Relaxed crystal structures

NiPt (Pm-3m), relaxed in PBEsol:
{"group": "Pm-3m", "cell": {"a": 2.943}, "sites": [["Ni", "1a", 0, 0, 0], ["Pt", "1b", 0.5, 0.5, 0.5]]}

Ni2Pt3 (P4/m), relaxed in r2SCAN:
{"group": "P4/m", "cell": {"a": 6.078, "c": 3.69}, "sites": [["Ni", "4j", 0.4005, 0.2027, 0], ["Pt", "1a", 0, 0, 0], ["Pt", "1d", 0.5, 0.5, 0.5], ["Pt", "4k", 0.1034, 0.308, 0.5]]}

Ni2Pt3 (C2/m), relaxed in r2SCAN:
{"group": "I2/m", "cell": {"a": 5.877, "b": 3.824, "c": 6.071, "beta": 91.46}, "sites": [["Ni", "4i", 0.1965, 0, 0.4034], ["Pt", "2a", 0, 0, 0], ["Pt", "4i", 0.4123, 0, 0.7972]]}

Ni2Pt3 (Immm), relaxed in r2SCAN:
{"group": "Immm", "cell": {"a": 2.724, "b": 3.649, "c": 13.721}, "sites": [["Ni", "4i", 0, 0, 0.4017], ["Pt", "2a", 0, 0, 0], ["Pt", "4i", 0, 0, 0.1935]]}

Ni2Pt3 (Cmmm), relaxed in r2SCAN:
{"group": "Cmmm", "cell": {"a": 19.212, "b": 3.845, "c": 3.692}, "sites": [["Ni", "4g", 0.201, 0, 0], ["Ni", "4g", 0.398, 0, 0], ["Pt", "2a", 0, 0, 0], ["Pt", "2c", 0.5, 0, 0.5], ["Pt", "4h", 0.1044, 0, 0.5], ["Pt", "4h", 0.2988, 0, 0.5]]}
